Relaxed structures from a DFT study of one In atom on free-standing pristine monolayer 1T-HfSe2

They can include metastable forms and reference structures, such as a clean host or a free molecule. Learned potentials proposed many of the starting structures, and made any amorphous part.

A slab (Hf16InSe32, net moment 1 μB), relaxed in r2SCAN+rVV10:
49
Lattice="15.019 0 0 -7.5095 13.0068 0 0 0 17" pbc="T T F"
Se 0.954 2.71 5.923
Se 8.433 2.719 5.941
Se 12.193 2.716 5.944
Se 6.574 5.942 5.942
Se -0.936 5.963 5.939
Se -2.817 9.214 5.935
Se 0.942 9.218 5.947
Se 4.702 9.2 5.924
Se 8.449 9.203 5.94
Se -4.685 12.479 5.928
Se 2.808 12.482 5.932
Se 6.576 12.469 5.942
Se 4.714 2.722 5.957
Se 2.825 5.958 5.955
Se 10.316 5.959 5.956
Se -0.939 12.479 5.955
Hf -0.934 1.66 7.449
Hf -6.552 11.364 7.445
Hf 4.665 11.373 7.441
Hf 6.569 1.623 7.54
Hf 2.85 1.65 7.477
Hf 10.273 1.655 7.477
Hf -2.82 4.888 7.497
Hf 0.938 4.893 7.501
Hf 4.683 4.874 7.531
Hf 8.452 4.884 7.538
Hf -4.686 8.128 7.502
Hf -0.947 8.132 7.499
Hf 2.807 8.129 7.499
Hf 6.563 8.073 7.472
Hf -2.812 11.384 7.499
Hf 0.923 11.374 7.499
Se 0.939 0.543 9.048
Se -0.944 3.78 9.049
Se -4.711 10.305 9.048
Se 2.826 10.306 9.046
Se 6.569 10.298 9.049
Se 4.678 0.537 9.077
Se 8.457 0.537 9.064
Se 12.202 0.539 9.054
Se 2.807 3.788 9.074
Se 6.564 3.794 9.08
Se 10.333 3.785 9.073
Se -2.818 7.044 9.06
Se 0.938 7.046 9.07
Se 4.693 7.057 9.06
Se 8.44 7.056 9.075
Se -0.939 10.298 9.067
In 6.555 12.458 11.077

A slab (Hf16InSe32, net moment 1 μB), relaxed in r2SCAN+rVV10:
49
Lattice="15.019 0 0 -7.5095 13.0068 0 0 0 17" pbc="T T F"
Se 8.446 9.183 5.888
Se -4.661 12.489 5.902
Se 6.53 12.489 5.908
Se 0.934 2.711 5.963
Se 4.721 2.723 5.951
Se 8.446 2.715 6.001
Se 12.17 2.722 5.953
Se 6.58 5.935 5.962
Se 10.311 5.933 5.966
Se -0.95 5.965 5.959
Se 2.821 5.964 5.962
Se -2.825 9.225 5.967
Se 0.936 9.229 5.954
Se 4.694 9.226 5.969
Se -0.922 12.491 5.968
Se 2.795 12.493 5.967
Hf 8.444 11.375 7.324
Hf 2.849 1.644 7.477
Hf 14.041 1.648 7.481
Hf -2.811 4.874 7.537
Hf 0.937 4.881 7.503
Hf 4.681 4.874 7.536
Hf -0.934 8.125 7.512
Hf 2.807 8.127 7.512
Hf 6.564 8.08 7.474
Hf 10.328 8.084 7.473
Hf -2.779 11.402 7.487
Hf 0.936 11.378 7.542
Hf 4.653 11.402 7.49
Hf 6.581 1.633 7.56
Hf 10.311 1.63 7.565
Hf 8.446 4.862 7.562
Se 0.938 0.514 9.025
Se -4.723 10.308 9.019
Se 6.598 10.31 9.022
Se 4.668 0.53 9.073
Se 8.445 0.533 9.125
Se 12.223 0.53 9.077
Se -0.931 3.779 9.072
Se 2.806 3.779 9.072
Se 6.56 3.796 9.109
Se 10.331 3.799 9.114
Se 0.936 7.042 9.07
Se -2.831 7.059 9.079
Se 4.704 7.058 9.079
Se 8.446 7.069 9.069
Se -0.958 10.297 9.077
Se 2.83 10.295 9.076
In -6.57 11.393 11.112

A slab (Hf16InSe32, net moment 1 μB), relaxed in r2SCAN+rVV10:
49
Lattice="15.019 0 0 -7.5095 13.0068 0 0 0 17" pbc="T T F"
Se 0.867 2.709 5.906
Se 4.681 2.704 5.887
Se 12.143 2.71 5.947
Se 0.89 9.185 5.95
Se 8.418 9.164 5.949
Se -4.732 12.402 5.913
Se 8.429 2.712 5.961
Se -1.008 5.945 5.969
Se 2.771 5.929 5.964
Se 6.563 5.945 5.965
Se 10.284 5.938 5.997
Se -2.865 9.166 5.966
Se 4.659 9.186 5.957
Se -0.99 12.441 5.965
Se 2.774 12.45 5.96
Se 6.535 12.443 5.966
Hf 2.776 1.607 7.33
Hf 6.569 1.626 7.473
Hf 10.286 1.599 7.531
Hf 13.998 1.629 7.478
Hf 0.863 4.881 7.485
Hf 4.69 4.881 7.474
Hf -0.976 8.112 7.538
Hf 2.777 8.117 7.509
Hf 6.528 8.113 7.534
Hf -2.855 11.319 7.49
Hf 8.408 11.314 7.484
Hf 0.904 11.359 7.508
Hf 4.652 11.359 7.504
Hf 8.421 4.865 7.56
Hf 12.15 4.865 7.559
Hf 10.286 8.095 7.56
Se 0.924 0.537 9.029
Se 4.632 0.539 9.023
Se 2.779 3.746 9.021
Se 8.393 0.525 9.079
Se 12.177 0.522 9.069
Se -0.959 3.761 9.073
Se 6.511 3.761 9.069
Se 10.285 3.764 9.104
Se -2.848 7.029 9.122
Se 0.907 7.011 9.072
Se 4.649 7.008 9.079
Se 8.4 7.029 9.109
Se -4.734 10.299 9.077
Se -0.985 10.291 9.072
Se 2.778 10.278 9.068
Se 6.536 10.29 9.069
In 2.767 1.599 11.113

A slab (Hf16InSe32, net moment 1 μB), relaxed in r2SCAN+rVV10:
49
Lattice="15.019 0 0 -7.5095 13.0068 0 0 0 17" pbc="T T F"
In 12.193 0.538 5.924
Se 4.691 2.709 7.935
Se 8.458 2.7 7.95
Se -0.945 5.949 7.918
Se 10.325 5.948 7.929
Se 2.812 5.961 7.933
Se 6.571 5.963 7.924
Se -2.823 9.21 7.913
Se 0.945 9.224 7.931
Se 4.689 9.228 7.948
Se 8.438 9.224 7.931
Se -4.71 12.47 7.92
Se -0.93 12.467 7.929
Se 2.816 12.467 7.946
Se 0.921 2.699 7.95
Se 12.202 2.711 7.953
Se 6.568 12.462 7.951
Hf 2.818 1.627 9.5
Hf 6.562 1.636 9.497
Hf -2.822 4.928 9.525
Hf 0.942 4.888 9.497
Hf 4.685 4.871 9.495
Hf 8.44 4.887 9.496
Hf -0.94 8.126 9.456
Hf 2.817 8.122 9.496
Hf 6.565 8.114 9.492
Hf 10.32 8.132 9.458
Hf -6.534 11.351 9.526
Hf -2.821 11.394 9.456
Hf 0.883 11.35 9.527
Hf -0.915 1.645 9.552
Hf 10.298 1.64 9.555
Hf 4.695 11.357 9.556
Se 4.695 0.531 11.039
Se -2.814 7.071 11.043
Se 0.929 7.055 11.038
Se 4.694 7.051 11.05
Se 8.457 7.053 11.039
Se -4.672 10.288 11.046
Se 0.948 0.539 11.064
Se 8.439 0.534 11.06
Se 12.206 0.547 11.058
Se -0.94 3.808 11.066
Se 2.818 3.799 11.064
Se 6.573 3.794 11.053
Se 10.336 3.809 11.076
Se -0.955 10.289 11.058
Se 2.803 10.295 11.06
Se 6.587 10.301 11.075
